Relaxed structures: amorphous B60H40 at 1.626 g/cm³

A learned potential made each cell by melting and quenching, and DFT then relaxed it at 0 K.

A cell of the glass, at a fixed density (84 B and 56 H atoms), relaxed in r2SCAN+rVV10:
140
Lattice="9.9497 0 0 0 9.9497 0 0 0 9.9497" pbc="T T T"
H 6.889 1.814 0.021
B 0.208 6.236 0.149
H 8.726 8.068 0.188
B 6.497 9.157 0.162
B 4.788 8.393 0.346
B 6.168 1.034 0.512
B 8.604 6.968 0.61
H 3.261 3.849 0.745
B 0.196 3.494 0.91
H 0.814 2.505 1.111
B 3.353 0.821 1.158
B 8.374 3.378 1.151
B 0.891 5.019 1.243
H 2.306 1.35 1.312
H 5.661 4.396 1.308
B 6.754 4.86 1.299
B 6.993 6.724 1.365
B 3.462 9.041 1.386
B 4.762 1.726 1.516
H 8.116 2.275 1.47
H 1.994 5.111 1.625
B 6.225 8.228 1.565
H 2.44 8.486 1.619
B 7.07 9.854 1.602
H 8.244 9.946 1.73
H 4.649 2.846 1.878
B 9.785 6.356 1.869
B 9.463 4.465 2.148
H 0.597 7.133 2.329
B 6.039 1.059 2.404
H 2.37 6.687 2.374
B 4.717 8.405 2.424
B 8.255 7.046 2.459
B 4.321 0.253 2.663
B 7.843 4.212 2.68
H 0.854 1.681 2.833
B 7.122 5.732 2.803
B 6.013 9.385 2.942
H 8.36 8.041 3.102
H 0.815 9.098 3.112
H 6.514 1.836 3.151
H 4.507 5.065 3.287
B 8.771 5.57 3.251
H 3.577 2.68 3.538
H 7.525 3.383 3.457
B 2.638 6.753 3.509
H 8.533 0.524 3.648
H 1.843 4.512 3.557
H 6.311 5.814 3.624
B 1.48 1.316 3.766
B 4.08 7.617 3.774
B 3.097 0.501 3.862
B 1.578 9.612 3.866
H 6.451 9.174 4.018
B 4.037 5.822 4.063
H 1.687 2.523 4.339
B 2.264 5.323 4.313
B 2.921 2.184 4.396
H 9.671 3.001 4.375
H 9.17 5.632 4.354
H 0.355 7.088 4.382
B 2.601 8.273 4.407
H 5.384 3.394 4.619
B 8.768 0.683 4.794
B 1.408 6.87 4.827
H 6.25 7.221 4.866
B 5.097 7.015 5.032
H 9.14 8.225 5.03
B 0.551 0.642 5.213
B 9.463 2.214 5.245
H 6.814 2.085 5.286
B 3.946 8.327 5.547
H 5.49 0.414 5.603
B 4.892 3.778 5.619
H 0.342 4.689 5.626
B 9.348 9.229 5.611
B 4.385 0 5.703
B 1.334 5.301 5.741
B 4.682 5.527 5.746
B 3.176 1.128 5.794
B 7.828 1.718 5.77
B 3.07 4.712 5.771
B 3.317 2.979 5.898
B 2.069 8.109 5.985
B 7.969 0.066 6.302
H 7 9.329 6.299
B 0.945 9.295 6.442
H 8.399 4.042 6.557
B 8.72 2.902 6.666
B 1.344 6.759 6.681
B 4.671 7.133 6.715
B 1.528 0.921 6.801
B 0.468 2.533 6.782
B 1.851 3.475 6.973
B 5.499 4.62 6.998
H 5.641 2.111 7.086
B 4.787 2.923 7.159
H 6.591 5.014 7.203
B 3.053 2.049 7.258
B 2.183 5.354 7.275
B 3.905 5.643 7.254
H 0.373 6.969 7.317
B 2.984 7.235 7.33
H 5.572 7.426 7.428
B 9.244 9.2 7.352
B 7.95 1.467 7.499
H 8.838 8.185 7.819
H 8.804 5.728 7.969
H 5.414 9.781 7.99
H 6.934 1.535 8.089
B 0.739 9.78 8.1
B 0.764 1.532 8.22
B 9.236 2.386 8.237
H 2.958 7.826 8.336
B 4.543 4.275 8.467
B 9.218 0.657 8.57
B 2.271 2.716 8.608
B 1.749 4.345 8.599
B 3.985 2.466 8.724
B 3.117 5.366 8.804
H 1.191 9.085 8.935
H 6.867 3.689 8.962
H 6.508 6.337 9.036
H 2.854 9.522 8.951
B 8.854 5.395 9.11
H 5.415 4.602 9.175
H 7.202 8.861 9.202
B 5.239 9.826 9.168
H 1.51 1.9 9.27
B 9.069 3.54 9.483
B 3.185 3.802 9.524
B 0.45 4.638 9.553
H 3.178 6.24 9.584
H 8.891 0.363 9.669
B 7.564 4.263 9.716
H 0.946 7.074 9.689
B 4.492 1.307 9.817
H 4.66 7.337 9.789
B 3.658 9.691 9.775
B 7.27 5.926 9.854

A cell of the glass, at a fixed density (84 B and 56 H atoms), relaxed in r2SCAN+rVV10:
140
Lattice="9.9497 0 0 0 9.9497 0 0 0 9.9497" pbc="T T T"
B 9.422 3.56 0.041
B 3.251 1.025 0.132
B 0.408 2.024 0.068
B 2.052 2.507 0.126
B 0.497 0.13 0.18
B 6.097 8.739 0.18
H 8.207 1.198 0.339
H 0.158 7.393 0.305
B 2.132 9.53 0.327
B 5.84 1.881 0.411
B 4.876 7.464 0.533
B 7.758 7.794 0.527
H 2.324 3.543 0.606
B 7.768 4.159 0.557
B 5.62 5.819 0.553
B 7.722 5.977 0.596
H 2.107 7.121 0.722
H 9.621 9.456 0.729
B 6.041 0.237 1.125
B 1.696 1.1 1.058
B 7.348 1.416 1.093
B 9.253 5.042 1.056
B 2.494 8.115 1.204
H 8.527 8.381 1.177
B 4.538 1.172 1.251
B 6.703 3.076 1.345
B 6.389 7.177 1.35
H 4.093 3.655 1.372
H 3.934 7.719 1.38
H 5.412 5.114 1.476
H 2.153 5.369 1.463
B 4.937 2.857 1.552
H 9.566 1.145 1.96
H 1.724 1.137 2.238
H 2.26 8.476 2.419
H 1.368 3.062 2.453
H 6.342 7.296 2.529
H 9.653 7.621 2.451
B 6.955 0.511 2.616
B 9.895 5.173 2.59
B 1.729 5.55 2.556
B 5.104 0.138 2.693
B 7.387 2.288 2.68
B 8.673 1.196 2.779
H 4.579 9.029 2.766
H 4.239 6.003 2.912
B 4.37 1.788 2.991
B 5.867 2.845 2.965
B 2.028 7.31 3.007
B 1.088 3.987 3.115
B 0.295 6.85 3.122
H 3.236 2.059 3.178
B 3.19 6.148 3.445
H 8.519 8.629 3.537
B 8.121 9.722 3.713
B 8.581 2.65 3.852
H 3.304 3.818 3.941
B 9.507 4.043 3.873
B 2.444 4.603 4.05
B 9.044 5.753 4.011
H 7.914 6.133 3.987
B 6.423 9.775 4.274
B 4.921 0.81 4.384
B 9.107 1.067 4.435
B 6.906 3.053 4.399
B 1.194 7.847 4.41
B 5.204 2.513 4.512
B 2.891 7.493 4.525
H 6.084 8.658 4.53
H 0.304 0.882 4.637
H 0.77 8.937 4.601
H 6.918 4.214 4.689
H 3.703 8.334 4.668
B 0.985 3.799 4.828
H 4.033 0.325 5.01
B 3.047 5.893 5.127
B 0.079 6.709 5.067
H 4.527 3.212 5.177
B 7.8 0.37 5.331
H 1.116 2.736 5.32
B 6.315 1.402 5.398
B 8.02 2.06 5.381
B 9.714 4.91 5.436
H 6.126 6.205 5.522
H 4.046 5.556 5.608
B 1.71 5.009 5.793
B 1.755 6.867 5.777
H 9.405 7.284 6.084
H 2.786 2.233 6.19
H 8.018 9.69 6.302
H 0.346 0.596 6.412
H 8.35 2.598 6.383
H 5.924 1.427 6.518
H 2.814 9.157 6.507
H 4.4 7.911 6.624
H 7.758 7.997 6.594
B 6.131 6.228 6.707
B 0.468 6.656 6.815
H 2.001 4.598 6.876
B 8.979 4.853 6.967
H 6.175 3.644 7.126
B 2.501 1.669 7.185
H 3.832 5.126 7.217
B 1.065 0.727 7.328
B 7.084 7.529 7.448
B 2.575 9.862 7.42
B 5.043 7.446 7.499
B 6.213 4.702 7.643
B 4.761 5.683 7.65
B 7.606 5.792 7.577
H 6.04 9.771 7.619
H 0.675 3.322 7.716
H 4.846 1.106 7.908
B 3.733 0.982 8.225
B 9.583 5.988 8.187
B 6.019 8.777 8.247
H 8.874 0.997 8.253
B 9.666 4.049 8.31
B 1.211 2.273 8.352
H 7.515 2.592 8.422
H 0.764 8.36 8.352
H 3.496 3.504 8.503
B 2.976 2.463 8.626
B 1.263 9.404 8.617
B 0.02 0.955 8.691
H 8.357 9.264 8.756
B 8.051 3.528 8.868
B 8.041 6.781 8.932
B 7.512 8.455 8.908
B 4.576 8.301 9.037
B 3.282 9.441 8.971
B 5.25 4.963 9.105
B 4.292 6.487 9.121
H 5.794 2.007 9.195
B 6.982 5.098 9.212
H 3.142 6.231 9.275
H 4.774 3.948 9.437
B 0.381 5.01 9.588
H 1.559 5.122 9.579
B 9.478 6.476 9.892

A cell of the glass, at a fixed density (84 B and 56 H atoms), relaxed in r2SCAN+rVV10:
140
Lattice="9.9497 0 0 0 9.9497 0 0 0 9.9497" pbc="T T T"
B 2.942 1.067 0.124
B 5.949 3.253 0.143
B 1.374 7.942 0.277
B 5.531 1.443 0.442
B 3.802 9.544 0.531
H 3.606 7.155 0.611
B 7.824 0.964 0.73
B 5.955 6.007 0.673
B 2.036 9.578 0.719
H 2.874 2.039 0.776
B 7.302 9.297 0.845
B 7.775 6.189 1.027
H 5.292 6.902 0.991
B 9.054 9.633 0.959
H 1.069 7.286 1.221
B 8.41 4.588 1.304
H 2.438 5.656 1.316
B 7.1 3.501 1.422
B 5.421 4.32 1.442
H 1.634 3.158 1.649
H 8.582 7.088 1.587
H 4.276 9.36 1.57
B 6.347 0.696 1.719
B 8.221 8.325 1.838
H 0.202 1.7 1.928
H 9.417 4.307 1.856
H 1.854 9.829 1.858
B 7.545 2.005 2.035
B 6.9 5.124 2.036
H 5.739 8.006 1.972
B 9.127 1.112 2.088
B 6.519 8.799 2.326
B 2.677 5.25 2.402
H 3.717 1.595 2.492
B 2.29 3.59 2.551
B 4.15 4.174 2.604
B 9.408 9.308 2.645
H 4.647 6.729 2.776
H 0.6 8.781 2.878
B 3.502 2.553 3.142
H 4.403 0.006 3.214
H 6.875 5.434 3.173
B 5.576 0.05 3.27
B 3.983 5.903 3.293
B 6.592 1.593 3.491
B 8.382 1.945 3.484
H 0.314 4.745 3.585
B 8.087 8.384 3.554
B 1.499 4.654 3.67
H 1.719 7.182 3.684
H 1.637 0.176 3.844
H 6 2.712 3.768
H 8.912 2.955 3.789
B 2.324 6.172 3.825
B 9.041 0.31 4.008
B 4.764 3.238 4.023
H 8.535 7.355 3.976
B 6.364 8.656 4.057
B 0.63 9.536 4.069
B 2.047 2.965 4.166
H 1.139 2.211 4.302
H 5.743 7.701 4.357
B 4.855 4.95 4.634
H 5.963 5.348 4.695
B 6.243 0.296 4.799
B 7.747 1.152 4.843
H 7.806 4.194 4.813
H 0.65 8.604 4.807
B 3.542 2.335 4.876
B 3.639 6.22 4.937
B 7.735 9.341 4.92
H 3.549 1.183 5.169
B 2.154 5.246 5.323
H 3.998 7.284 5.326
H 5.417 0.975 5.617
B 4.604 3.478 5.709
B 2.717 3.55 5.803
B 7.733 3.791 5.923
B 3.703 4.939 6.086
H 1.289 5.605 6.054
H 9.332 9.387 6.111
H 1.995 0.448 6.24
B 7.576 2.155 6.175
B 6.613 8.787 6.178
H 0.113 2.758 6.279
H 6.175 7.721 6.44
H 1.257 7.835 6.366
H 6.384 5.751 6.527
B 8.323 8.7 6.456
B 5.75 0.229 6.646
H 8.699 7.584 6.558
H 4.503 9.789 6.623
H 2.053 3.167 6.7
B 6.052 3.194 6.651
B 9.013 2.913 6.809
B 6.842 4.776 6.994
H 9.443 5.373 7.039
H 3.834 7.538 7.125
B 8.57 4.592 7.212
H 3.839 5.296 7.207
B 9.118 0.008 7.349
B 2.164 9.943 7.324
B 1.511 8.266 7.434
B 6.553 1.568 7.48
B 7.341 9.794 7.541
B 8.297 1.468 7.63
B 3.9 9.868 7.761
H 3.039 2.36 7.884
B 3.233 8.218 7.878
H 5.217 6.478 8.099
B 0.578 9.595 8.112
B 3.009 1.284 8.353
B 6.024 4.041 8.507
B 7.474 5.031 8.526
B 8.887 2.891 8.591
H 2.13 6.069 8.61
H 9.411 7.365 8.609
H 7.069 9.408 8.604
B 1.999 7.242 8.748
B 5.819 5.792 8.83
H 7.493 7.513 8.834
B 0.437 7.987 8.768
B 5.717 2.089 8.855
H 5.44 8.287 8.939
B 4.432 8.873 9.03
B 0.49 2.867 9.14
B 1.486 0.719 9.184
B 4.397 0.687 9.232
B 7.599 1.849 9.185
H 1.408 3.604 9.211
H 9.768 5.483 9.401
B 7.299 6.492 9.375
H 0.715 1.697 9.628
H 3.742 4.599 9.558
B 7.694 3.714 9.677
B 4.91 4.672 9.75
B 8.642 5.37 9.719
B 3.13 8.003 9.896
H 6.736 8.764 9.942
B 0.423 9.362 9.852

A cell of the glass, at a fixed density (84 B and 56 H atoms), relaxed in r2SCAN+rVV10:
140
Lattice="9.9497 0 0 0 9.9497 0 0 0 9.9497" pbc="T T T"
H 6.408 9.861 0.037
B 4.069 8.491 0.091
B 2.82 7.065 0.167
H 8.977 8.189 0.191
B 6.511 3.239 0.278
B 6.569 4.97 0.297
B 5.052 4.178 0.357
H 3.763 0.969 0.538
H 0.784 5.179 0.551
H 0.007 2.759 0.703
H 0.525 7.274 0.665
H 8.79 1.118 0.855
B 6.022 6.552 0.94
B 1.494 9.658 0.89
B 3.305 0 1.026
H 2.748 3.466 1.036
B 6.921 9.489 1.039
B 4.302 7.051 1.084
B 1.465 7.849 1.075
B 8.389 8.607 1.11
H 6.763 2.539 1.177
H 4.524 4.208 1.413
H 6.844 5.516 1.409
B 6.948 7.805 1.512
B 8.324 0.352 1.622
B 0.762 4.776 1.674
B 0.376 3.044 1.772
H 8.868 6.389 1.846
B 4.404 8.761 1.786
H 5.066 6.368 1.911
B 2.716 6.83 1.887
B 2.025 3.516 1.956
B 1.981 0.477 2.322
H 7.982 3.788 2.303
B 8.38 7.52 2.422
B 5.973 8.951 2.356
B 0.915 9.06 2.363
H 6.11 1.543 2.552
B 9.262 9.114 2.645
B 6.813 0.598 2.698
B 1.445 2.026 2.671
B 9.078 3.918 2.741
B 9.583 5.671 2.652
B 1.794 7.705 2.82
B 3.541 9.805 2.792
B 1.328 6.048 2.9
H 3.631 5.173 3.147
B 8.639 0.902 3.204
B 9.729 2.266 3.221
B 2.495 4.788 3.231
B 3.439 8.057 3.152
H 4.228 0.647 3.316
B 2.519 3.077 3.545
B 6.893 7.72 3.457
B 2.116 9.199 3.615
H 3.625 2.708 3.74
H 6.313 6.745 3.801
B 6.206 9.339 3.943
H 4.068 7.492 3.978
B 8.695 8.013 3.958
B 8.958 5.027 4.121
B 0.123 6.32 4.165
B 1.137 2.393 4.348
H 7.861 5.357 4.348
B 7.448 0.504 4.445
B 8.959 9.639 4.482
B 9.668 3.457 4.605
B 1.724 5.702 4.557
H 5.197 9.356 4.558
H 9.643 7.408 4.722
B 1.708 3.978 4.895
B 7.476 8.786 4.925
H 7.186 3.839 5.128
H 2.531 6.359 5.116
H 4.133 1.041 5.228
H 7.105 1.377 5.167
H 4.519 3.383 5.165
B 1.903 9.632 5.225
B 0.303 5.046 5.309
H 5.153 6.244 5.281
H 8.963 2.98 5.432
B 1.502 1.347 5.581
B 0.236 9.909 5.641
B 3.187 0.703 5.846
H 2.335 3.874 5.886
H 7.108 8.407 5.977
B 5.001 3.834 6.138
B 6.648 4.234 6.09
B 5.489 5.555 6.18
H 1.269 7.402 6.245
H 3.728 8.123 6.388
H 0.123 5.25 6.464
H 7.907 6.416 6.471
B 1.242 8.546 6.538
B 2.993 9.044 6.532
H 8.714 8.2 6.722
H 8.268 1.416 6.834
B 7.061 5.707 6.889
B 9.527 9.012 6.94
B 2.522 1.804 6.955
B 9.409 0.81 7.114
H 3.156 5.625 7.097
B 0.839 2.013 7.193
H 3.136 2.922 7.238
B 6.089 2.901 7.172
H 0.583 3.17 7.201
H 8.69 3.823 7.234
B 4.219 5.131 7.293
B 6.96 1.446 7.446
H 6.598 0.326 7.556
B 3.368 0.434 7.559
B 4.34 3.397 7.587
B 7.612 4.149 7.599
B 5.621 6.296 7.75
H 5.441 7.474 7.727
H 4.388 0.498 8.132
B 2.169 9.257 8.073
B 0.583 8.439 8.214
B 1.939 1.251 8.477
B 9.355 9.694 8.515
B 0.157 1.317 8.596
B 6.957 2.839 8.639
H 0.492 7.328 8.603
H 7.494 1.646 8.692
B 7.108 5.726 8.673
B 4.041 4.33 8.962
H 7.807 6.648 8.972
H 8.298 9.551 8.984
B 5.182 2.865 9.07
H 2.521 6.334 9.245
H 4.864 8.63 9.191
B 0.989 9.847 9.239
H 4.777 1.793 9.332
H 9.584 2.109 9.278
H 2.904 4.282 9.291
H 2.422 1.866 9.369
B 7.799 4.169 9.373
B 5.279 5.714 9.397
H 8.918 4.187 9.735
B 2.387 8.795 9.807

A cell of the glass, at a fixed density (84 B and 56 H atoms), relaxed in r2SCAN+rVV10:
140
Lattice="9.9497 0 0 0 9.9497 0 0 0 9.9497" pbc="T T T"
B 3.556 0.085 0.035
H 6.079 3.698 0.007
B 1.805 4.266 0.008
B 3.492 3.67 0.189
H 8.988 4.084 0.171
B 2.191 2.535 0.43
B 9.044 6.849 0.524
B 8.932 8.591 0.527
H 2.798 6.983 0.596
H 0.75 0.575 0.708
B 7.87 1.933 0.838
H 0.073 6.261 0.816
B 6.574 3.336 1.021
B 8.327 3.673 1.038
H 1.302 4.726 0.98
B 7.474 6.217 0.973
B 7.304 8.992 0.986
H 4.155 3.95 1.127
B 0.152 9.621 1.15
B 6.012 1.675 1.157
B 6.32 7.516 1.235
H 2.033 2.151 1.537
B 3.365 9.298 1.544
B 7.157 0.498 1.714
B 3.063 7.416 1.651
H 0.745 8.602 1.657
H 0.431 2.577 1.754
B 7.326 4.781 1.809
B 8.056 7.65 1.763
B 4.706 8.281 1.816
B 9.232 2.538 1.93
H 6.147 4.226 1.956
H 5.238 5.766 2.247
B 1.892 8.759 2.195
B 8.665 1.003 2.292
H 9.613 0.154 2.408
B 4.699 6.771 2.535
B 5.721 0.774 2.61
H 0.753 6.668 2.613
B 5.619 2.519 2.698
B 8.534 3.906 2.826
B 4.494 9.625 2.837
H 4.573 3.061 2.871
B 1.75 7.211 2.903
H 8.389 7.692 2.9
H 2.989 5.019 3.014
B 3.11 6.2 3.098
B 2.804 9.905 3.134
H 2.473 1.086 3.307
B 7.347 0.404 3.46
B 8.741 2.403 3.547
B 7.337 4.863 3.496
B 5.148 8.22 3.567
H 9.698 6.039 3.763
B 6.965 3.108 3.881
H 1.17 3.465 3.864
B 1.839 8.654 3.912
H 6.24 8.361 3.972
H 7.761 9.381 3.988
B 6.139 1.471 4.054
B 9.059 5.208 4.292
B 4.256 6.988 4.278
B 0.099 3.429 4.378
B 2.548 7.167 4.438
B 3.597 8.74 4.517
H 0.889 9.006 4.537
H 5.091 4.51 4.622
H 7.181 6.974 4.639
H 0.09 0.769 4.734
B 7.685 1.777 4.718
B 6.261 4.487 4.776
H 5.415 1.29 4.94
B 9.416 1.748 4.948
B 7.401 5.832 4.859
H 4.804 6.442 5.172
H 1.91 0.919 5.289
H 2.102 6.652 5.404
B 9.84 4.481 5.738
H 4.385 1.8 5.843
B 6.926 3.139 5.77
H 3.302 3.356 5.77
H 1.01 5.229 6.049
B 8.579 5.548 6.061
B 9.845 2.859 6.214
B 3.628 9.321 6.165
B 2.339 0.536 6.309
B 8.335 2.012 6.283
H 5.983 2.704 6.31
B 6.999 4.894 6.271
H 5.995 9.109 6.556
B 4.088 1.061 6.69
B 8.36 3.807 6.739
H 9.035 6.451 6.677
H 3.867 5.844 6.819
B 2.88 3.507 6.866
H 1.465 8.067 6.863
B 1.582 4.697 7.097
H 6.307 5.269 7.146
B 5.049 9.516 7.149
H 8.168 1.245 7.16
B 2.21 8.94 7.159
B 1.173 3.054 7.303
H 6.822 7.529 7.327
B 2.402 1.813 7.433
B 3.207 5.135 7.49
B 1.374 0.384 7.745
H 0.199 0.464 7.79
H 6.385 1.617 7.845
H 8.267 3.715 7.912
B 3.745 8.555 7.88
B 5.374 1.028 7.981
H 5.281 3.845 8.129
H 9.67 7.886 8.108
B 3.954 2.066 8.2
H 3.921 7.422 8.159
B 4.099 3.834 8.296
B 0.759 4.255 8.502
B 7.165 7.565 8.456
H 7.781 0.11 8.632
H 9.599 4.559 8.634
B 1.855 5.566 8.559
H 8.067 5.24 8.682
H 1.446 6.642 8.807
B 8.845 7.727 8.947
B 2.325 9.352 8.873
B 5.019 9.477 8.926
B 2.346 1.249 9.084
B 0.997 2.609 9.095
B 3.361 5.085 9.221
B 7.962 6.253 9.246
B 7.735 9.056 9.248
H 9.912 2.112 9.339
H 5.508 5.865 9.319
H 1.651 8.647 9.542
B 5.026 1.042 9.721
H 8.183 1.644 9.69
B 6.323 6.621 9.664
B 6.109 8.414 9.683
H 3.951 5.898 9.795
B 3.685 1.957 9.909
